Relaxed structures: F-43m SiC(110) on Pm-3m KZnF3(100)

6 cells of SiC(110) on 5 of KZnF3(100), with [1-10] along [012]; the film is strained by +3.7% and −2.2% in the plane and −0.8% along its normal. The learned potential PET-MAD placed the film on the substrate, for up to three pairs of terminations. DFT then relaxed up to 6 Å on each side of the interface, with the rest of the substrate held and the rest of the film rigid, and the same atoms of each slab alone.

The interface (72 C, 75 F, 25 K, 72 Si and 25 Zn atoms), relaxed in r2SCAN+rVV10:
269
Lattice="4.0344 8.0688 0 -8.0688 4.0344 0 0 0 51.2" pbc="T T F"
F -2.022 2.016 6.661
F -6.057 6.05 6.661
F -2.022 6.05 6.661
F 2.012 6.05 6.661
F -2.022 10.085 6.661
K -4.037 4.032 6.83
K -0.003 4.032 6.83
K -4.037 8.067 6.83
K -0.003 8.067 6.83
K 4.032 8.067 6.83
Zn -2.021 2.017 8.654
F -0.003 2.015 8.697
F -6.055 4.034 8.697
F -2.021 4.034 8.697
F 2.014 4.034 8.697
F -4.037 6.049 8.697
F -0.003 6.049 8.697
Zn -6.055 6.051 8.654
Zn -2.021 6.051 8.654
Zn 2.014 6.051 8.654
F -2.021 8.069 8.697
F 2.014 8.069 8.697
F -4.037 10.083 8.697
Zn -2.021 10.086 8.654
F -0.003 10.083 8.697
F -2.018 2.016 10.684
K -4.036 4.03 10.72
K -0.002 4.031 10.72
F -6.053 6.05 10.684
F -2.018 6.05 10.684
F 2.016 6.05 10.684
K -4.036 8.065 10.72
K -0.002 8.065 10.72
K 4.033 8.065 10.72
F -2.018 10.085 10.684
F -4.034 2.017 12.699
Zn -2.017 2.017 12.699
F 0 2.017 12.699
F -6.052 4.034 12.699
F -2.017 4.034 12.699
F 2.017 4.034 12.699
Zn -6.052 6.052 12.699
F -4.034 6.052 12.699
Zn -2.017 6.052 12.699
F 0 6.052 12.699
Zn 2.017 6.052 12.699
F -2.017 8.069 12.699
F 2.017 8.069 12.699
F -4.034 10.086 12.699
Zn -2.017 10.086 12.699
K 0 0 14.717
F -2.017 2.017 14.717
K -4.034 4.034 14.717
K 0 4.034 14.717
F -6.052 6.052 14.717
F -2.017 6.052 14.717
F 2.017 6.052 14.717
K -4.034 8.069 14.717
K 0 8.069 14.717
F -2.017 10.086 14.717
F -4.034 2.017 16.734
Zn -2.017 2.017 16.734
F 0 2.017 16.734
F -6.052 4.034 16.734
F -2.017 4.034 16.734
F 2.017 4.034 16.734
Zn -6.052 6.052 16.734
F -4.034 6.052 16.734
Zn -2.017 6.052 16.734
F 0 6.052 16.734
Zn 2.017 6.052 16.734
F -2.017 8.069 16.734
F 2.017 8.069 16.734
F -4.034 10.086 16.734
Zn -2.017 10.086 16.734
K 0 0 18.751
F -2.017 2.017 18.751
K -4.034 4.034 18.751
K 0 4.034 18.751
F -6.052 6.052 18.751
F -2.017 6.052 18.751
F 2.017 6.052 18.751
K -4.034 8.069 18.751
K 0 8.069 18.751
F -2.017 10.086 18.751
F -2.009 8.087 20.621
F -4.062 10.081 20.622
Zn -1.973 2.02 20.725
F -6.088 4.112 20.742
Zn -6.079 6.036 20.707
F 0.021 6.045 20.651
F -3.941 2.071 20.849
F -1.949 3.978 20.85
Zn -2.019 6.067 20.792
Zn 2.023 6.075 20.799
F -6.077 7.967 20.834
Zn -2.015 10.124 20.75
F -4.096 6.009 20.863
F 2.047 8.151 20.857
F 0.004 2.03 21.135
F -2.048 10.15 22.632
F 2.032 5.948 22.719
F -1.98 6.179 22.704
K -3.871 8.167 22.684
K 0.036 4.357 22.83
K -0.211 8.133 22.898
K -3.959 3.926 23.078
K 3.857 7.717 23.235
F 1.806 8.742 24.322
F -1.761 3.814 24.448
F -6.03 4.402 24.695
F -4.892 7.07 24.817
F -3.462 9.621 24.792
F -0.471 10.002 24.823
Zn -2.114 10.727 25.719
Zn 0.989 9.144 25.986
Zn -5.651 5.749 26.098
Zn -4.337 8.52 26.142
Zn -1.531 4.046 26.242
F 0.262 1.298 26.433
F 1.56 3.884 26.508
F -2.504 5.895 26.463
F 2.876 6.503 26.454
F -3.612 3.385 26.579
F -1.103 8.366 26.562
C -2.06 10.744 27.744
Si 2.065 6.957 27.843
C 1.861 8.794 27.756
Si -0.568 1.6 27.855
C -0.786 3.405 27.888
Si 0.776 4.344 27.944
C -4.843 5.419 27.859
C 0.513 6.089 27.851
Si -3.243 6.3 27.913
C -3.492 8.097 27.861
Si -1.865 8.925 27.918
Si -4.553 3.624 27.952
Si -3.171 11.297 29.226
C 0.52 1.044 29.275
Si -1.827 3.92 29.348
C -2.167 5.759 29.328
Si -5.881 5.94 29.321
C 3.216 6.444 29.27
Si -0.47 6.588 29.294
C -6.195 7.776 29.335
C -0.808 8.435 29.347
Si -4.53 8.63 29.321
Si 0.86 9.285 29.291
C -3.492 3.068 29.352
Si -0.483 1.549 30.839
Si 2.208 6.934 30.832
C 1.866 8.787 30.831
C -2.175 10.808 30.809
C -0.818 3.405 30.863
Si -4.523 3.575 30.866
Si 0.863 4.256 30.869
C -4.868 5.426 30.853
C 0.517 6.101 30.864
Si -3.18 6.27 30.859
C -3.517 8.124 30.855
Si -1.826 8.955 30.858
C 0.521 1.054 32.366
C -3.513 3.07 32.38
C 1.87 3.744 32.383
Si -1.826 3.909 32.38
C -2.168 5.763 32.376
Si -5.863 5.928 32.377
C 3.211 6.437 32.366
Si -0.478 6.602 32.376
C -0.823 8.455 32.38
Si -4.516 8.62 32.377
Si 0.865 9.287 32.368
Si -3.171 11.305 32.356
Si -0.482 1.557 33.902
C -0.824 3.409 33.902
Si -4.517 3.575 33.902
Si 0.862 4.247 33.902
C -4.858 5.427 33.902
C 0.521 6.099 33.902
Si -3.172 6.264 33.902
Si 2.207 6.937 33.902
C -3.513 8.116 33.902
C 1.866 8.789 33.902
Si -1.827 8.954 33.902
C -2.169 10.806 33.902
C 0.521 1.056 35.428
C -3.513 3.073 35.428
C 1.866 3.746 35.428
Si -1.827 3.911 35.428
C -2.169 5.763 35.428
Si -5.861 5.928 35.428
C 3.211 6.435 35.428
Si -0.482 6.6 35.428
C -0.824 8.452 35.428
Si -4.517 8.618 35.428
Si 0.862 9.29 35.428
Si -3.172 11.307 35.428
Si -0.482 1.557 36.955
C -0.824 3.409 36.954
Si -4.517 3.575 36.955
Si 0.862 4.247 36.955
C -4.858 5.427 36.954
C 0.521 6.099 36.954
Si -3.172 6.264 36.955
Si 2.207 6.937 36.955
C -3.513 8.116 36.954
C 1.866 8.789 36.954
Si -1.827 8.954 36.955
C -2.169 10.806 36.954
C 0.521 1.056 38.481
C -3.513 3.073 38.481
C 1.866 3.746 38.481
Si -1.827 3.911 38.481
C -2.169 5.763 38.481
Si -5.861 5.928 38.481
C 3.211 6.435 38.481
Si -0.482 6.6 38.481
C -0.824 8.452 38.481
Si -4.517 8.618 38.481
Si 0.862 9.29 38.481
Si -3.172 11.307 38.481
Si -0.48 1.556 40.006
C -0.821 3.407 40.003
Si -4.515 3.573 40.006
Si 0.865 4.245 40.006
C -4.855 5.425 40.003
C 0.524 6.097 40.003
Si -3.17 6.263 40.006
Si 2.209 6.935 40.006
C -3.51 8.114 40.003
C 1.869 8.787 40.003
Si -1.825 8.952 40.006
C -2.166 10.804 40.003
C 0.518 1.059 41.532
C -3.517 3.076 41.532
C 1.862 3.749 41.532
Si -1.83 3.913 41.506
C -2.172 5.766 41.532
Si -5.864 5.93 41.506
C 3.207 6.438 41.532
Si -0.485 6.603 41.506
C -0.827 8.455 41.532
Si -4.519 8.62 41.506
Si 0.86 9.292 41.506
Si -3.175 11.309 41.506
Si -0.484 1.557 43.107
C -0.8 3.396 43.07
Si -4.518 3.575 43.107
Si 0.861 4.247 43.107
C -4.834 5.414 43.07
C 0.545 6.086 43.07
Si -3.173 6.264 43.107
Si 2.206 6.937 43.107
C -3.489 8.103 43.07
C 1.89 8.776 43.07
Si -1.829 8.954 43.107
C -2.144 10.793 43.07
Si -2.03 4.012 44.3
Si -6.065 6.029 44.3
Si -0.686 6.701 44.3
Si -4.72 8.718 44.3
Si 0.659 9.391 44.3
Si -3.375 11.408 44.3
C -3.477 3.053 44.542
C -7.511 5.071 44.542
C -2.132 5.743 44.542
C -6.166 7.76 44.542
C -0.787 8.433 44.542
C -4.821 10.45 44.542

The strained slab of F-43m SiC(110) alone (72 C and 72 Si atoms), relaxed in r2SCAN+rVV10:
144
Lattice="4.0344 8.0688 0 -8.0688 4.0344 0 0 0 30.24" pbc="T T F"
C -0.78 3.402 6.763
C -4.814 5.42 6.763
C 0.565 6.092 6.763
C -3.47 8.109 6.763
C 1.909 8.782 6.763
C -2.125 10.799 6.763
Si -0.661 1.661 6.984
Si -4.695 3.679 6.983
Si 0.684 4.351 6.984
Si -3.35 6.368 6.984
Si 2.029 7.041 6.984
Si -2.006 9.058 6.983
C -3.481 3.072 8.233
Si -1.819 3.922 8.194
C -7.515 5.089 8.233
C -2.136 5.761 8.234
Si -5.854 5.939 8.194
Si -0.475 6.611 8.194
C -6.17 7.778 8.234
C -0.792 8.45 8.233
Si -4.509 8.629 8.194
Si 0.87 9.301 8.194
C -4.826 10.468 8.233
Si -3.165 11.319 8.194
Si -0.489 1.576 9.792
C -0.831 3.427 9.778
Si -4.523 3.593 9.791
Si 0.855 4.265 9.792
C -4.865 5.445 9.778
C 0.514 6.117 9.778
Si -3.179 6.283 9.791
Si 2.201 6.955 9.792
C -3.52 8.134 9.778
C 1.859 8.806 9.778
Si -1.834 8.972 9.791
C -2.175 10.824 9.778
C 0.526 1.068 11.304
C -3.509 3.086 11.303
C 1.871 3.758 11.303
Si -1.822 3.924 11.3
C -2.163 5.776 11.303
Si -5.856 5.94 11.3
C 3.216 6.448 11.304
Si -0.476 6.613 11.3
C -0.819 8.465 11.303
Si -4.511 8.63 11.3
Si 0.868 9.303 11.3
Si -3.166 11.32 11.3
Si -0.48 1.572 12.831
C -0.822 3.424 12.831
Si -4.514 3.589 12.831
Si 0.865 4.261 12.831
C -4.856 5.441 12.831
C 0.523 6.113 12.831
Si -3.17 6.278 12.831
Si 2.21 6.951 12.831
C -3.511 8.131 12.831
C 1.868 8.803 12.831
Si -1.825 8.968 12.831
C -2.166 10.82 12.831
C 0.523 1.07 14.358
C -3.511 3.087 14.358
C 1.868 3.76 14.358
Si -1.825 3.925 14.358
C -2.166 5.777 14.358
Si -5.859 5.942 14.358
C 3.213 6.45 14.358
Si -0.48 6.615 14.358
C -0.822 8.467 14.358
Si -4.514 8.632 14.358
Si 0.865 9.304 14.358
Si -3.169 11.321 14.358
Si -0.48 1.572 15.884
C -0.822 3.424 15.884
Si -4.514 3.589 15.884
Si 0.865 4.261 15.884
C -4.856 5.441 15.884
C 0.523 6.113 15.884
Si -3.17 6.278 15.884
Si 2.21 6.951 15.884
C -3.511 8.131 15.884
C 1.868 8.803 15.884
Si -1.825 8.968 15.884
C -2.166 10.82 15.884
C 0.523 1.07 17.41
C -3.511 3.087 17.41
C 1.868 3.76 17.41
Si -1.825 3.925 17.411
C -2.166 5.777 17.41
Si -5.859 5.942 17.411
C 3.213 6.45 17.41
Si -0.48 6.615 17.411
C -0.822 8.467 17.41
Si -4.514 8.632 17.411
Si 0.865 9.304 17.411
Si -3.169 11.321 17.411
Si -0.478 1.57 18.935
C -0.818 3.422 18.932
Si -4.512 3.587 18.935
Si 0.867 4.26 18.935
C -4.853 5.439 18.932
C 0.526 6.111 18.932
Si -3.167 6.277 18.935
Si 2.212 6.949 18.935
C -3.508 8.129 18.932
C 1.871 8.801 18.932
Si -1.823 8.966 18.935
C -2.163 10.818 18.932
Si -1.827 3.927 20.435
Si -5.862 5.945 20.435
Si -0.483 6.617 20.435
Si -4.517 8.634 20.435
Si 0.862 9.307 20.435
Si -3.172 11.324 20.435
C 0.52 1.073 20.462
C -3.514 3.09 20.462
C 1.865 3.763 20.462
C -2.17 5.78 20.462
C 3.21 6.452 20.462
C -0.825 8.47 20.462
Si -0.481 1.572 22.037
C -0.797 3.411 21.999
Si -4.516 3.589 22.037
Si 0.864 4.261 22.037
C -4.832 5.428 21.999
C 0.547 6.1 21.999
Si -3.171 6.279 22.037
Si 2.208 6.951 22.037
C -3.487 8.117 21.999
C 1.892 8.79 21.999
Si -1.826 8.968 22.037
C -2.142 10.807 21.999
Si -2.028 4.026 23.23
Si -6.062 6.043 23.23
Si -0.683 6.716 23.23
Si -4.718 8.733 23.23
Si 0.662 9.405 23.23
Si -3.373 11.422 23.23
C -3.474 3.068 23.471
C -7.509 5.085 23.471
C -2.129 5.757 23.471
C -6.164 7.775 23.471
C -0.785 8.447 23.471
C -4.819 10.464 23.471
